Relaxed structures: PoGa2Se4

Films of PoGa2Se4 were cut with (100) or (101) faces. Each has the bulk's composition, and bare surfaces. Indices refer to the conventional cell of the ordered crystal (I4/m). The in-plane lattice was held at the bulk's, and all atoms relaxed.

PoGa2Se4 (I4/m), relaxed in HSE06 (VASP):
{"group": "I4/m", "cell": {"a": 7.796, "c": 6.44}, "sites": [["Ga", "4d", 0, 0.5, 0.25], ["Po", "2a", 0, 0, 0], ["Se", "8h", 0.1623, 0.3319, 0]]}

PoGa2Se4 (I4/m), relaxed in mBEEF (VASP):
{"group": "I4/m", "cell": {"a": 7.879, "c": 6.505}, "sites": [["Ga", "4d", 0, 0.5, 0.25], ["Po", "2a", 0, 0, 0], ["Se", "8h", 0.1549, 0.331, 0]]}

PoGa2Se4 (I4/m), relaxed in LDA (SIESTA):
{"group": "I4/m", "cell": {"a": 7.436, "c": 6.37}, "sites": [["Ga", "4d", 0, 0.5, 0.25], ["Po", "2a", 0, 0, 0], ["Se", "8h", 0.1602, 0.6907, 0.5]]}

The (100) surface of PoGa2Se4 (I4/m), 11.3 Å film, relaxed in HSE06 (VASP):
21
Lattice="7.7956 0 0 0 6.441 0 0 0 23.2712" pbc="T T F"
Se 1.274 0 6.375
Se 6.488 3.221 6.562
Ga 0.089 1.555 7.7
Ga 0.089 4.886 7.7
Po 4.014 3.221 7.951
Se 1.322 3.221 9.029
Se 6.548 0 9.056
Se 2.591 0 10.333
Se 5.179 3.221 10.34
Po 0 0 11.636
Ga 3.898 1.552 11.636
Ga 3.898 4.889 11.636
Se 5.204 0 12.938
Se 2.617 3.221 12.931
Se 1.248 0 14.216
Se 6.474 3.221 14.243
Po 3.782 3.221 15.32
Ga 7.706 1.555 15.571
Ga 7.706 4.886 15.571
Se 1.307 3.221 16.71
Se 6.521 0 16.896

The (100) surface of PoGa2Se4 (I4/m), 11.3 Å film, relaxed in LDA (SIESTA):
21
Lattice="7.4373 0 0 0 6.3702 0 0 0 23.2712" pbc="T T F"
Se 6.275 3.185 6.609
Se 1.462 0 6.695
Ga 0.108 1.538 7.892
Ga 0.108 4.832 7.892
Po 3.827 3.185 8.084
Se 6.054 0 9.102
Se 1.22 3.185 9.377
Se 2.529 0 10.185
Se 5.148 3.185 10.452
Po 0 0 11.636
Ga 3.719 1.541 11.636
Ga 3.719 4.83 11.636
Se 2.289 3.185 12.819
Se 4.909 0 13.086
Se 6.218 3.185 13.895
Se 1.383 0 14.169
Po 3.61 3.185 15.187
Ga 7.329 1.538 15.38
Ga 7.329 4.832 15.38
Se 5.976 0 16.576
Se 1.162 3.185 16.662

The (101) surface of PoGa2Se4 (I4/m), 9.7 Å film, relaxed in HSE06 (VASP):
14
Lattice="6.3837 0.0328 0 -1.6556 6.1653 0 0 0 21.1432" pbc="T T F"
Se 2.413 1.417 6.182
Se 3.773 4.953 7.317
Ga 4.053 0.744 7.649
Po 1.55 3.28 7.891
Se 5.517 1.996 9.074
Ga 4.787 5.94 9.315
Se 0.788 5.795 9.601
Se 4.329 5.009 11.542
Ga 0.33 4.864 11.828
Se 1.256 2.642 12.069
Po 5.223 1.358 13.252
Ga 2.72 3.894 13.494
Se 1.344 5.85 13.826
Se 4.36 3.222 14.961

The (101) surface of PoGa2Se4 (I4/m), 9.7 Å film, relaxed in PBEsol (VASP):
14
Lattice="6.2058 -0.0001 0 -1.6403 5.9851 0 0 0 21.1432" pbc="T T F"
Se 2.233 1.345 6.239
Se 3.788 4.856 7.25
Ga 3.99 0.774 7.601
Po 1.487 3.289 7.979
Se 5.334 2.043 9.154
Ga -1.51 5.814 9.296
Se 0.854 5.715 9.713
Se 4.066 4.733 11.43
Ga 0.225 4.634 11.847
Se 1.227 2.42 11.989
Po 5.074 1.174 13.164
Ga 2.571 3.688 13.542
Se 1.132 5.592 13.893
Se 4.328 3.117 14.904

The (101) surface of PoGa2Se4 (I4/m), 9.7 Å film, relaxed in r2SCAN (VASP):
14
Lattice="6.3507 0.0268 0 -1.6527 6.132 0 0 0 21.1432" pbc="T T F"
Se 2.383 1.379 6.188
Se 3.801 4.943 7.291
Ga 4.045 0.739 7.641
Po 1.53 3.278 7.899
Se 5.481 2.01 9.094
Ga -1.565 5.895 9.301
Se 0.813 5.786 9.635
Se 4.267 4.952 11.508
Ga 0.295 4.816 11.842
Se 1.253 2.596 12.049
Po 5.203 1.328 13.245
Ga 2.688 3.867 13.502
Se 1.28 5.795 13.853
Se 4.351 3.227 14.956

The (101) surface of PoGa2Se4 (I4/m), 9.7 Å film, relaxed in LDA (SIESTA):
14
Lattice="6.149 -0.0135 0 -1.6383 5.9268 0 0 0 21.1432" pbc="T T F"
Se 2.142 1.29 6.286
Se 3.816 4.835 7.217
Ga 3.975 0.784 7.582
Po 1.476 3.307 8.018
Se 5.267 2.052 9.197
Ga -1.47 5.789 9.29
Se 0.886 5.71 9.78
Se 3.967 4.619 11.364
Se 1.224 2.35 11.946
Ga 0.174 4.554 11.854
Po 5.015 1.095 13.125
Ga 2.517 3.618 13.561
Se 1.037 5.495 13.926
Se 4.349 3.113 14.857
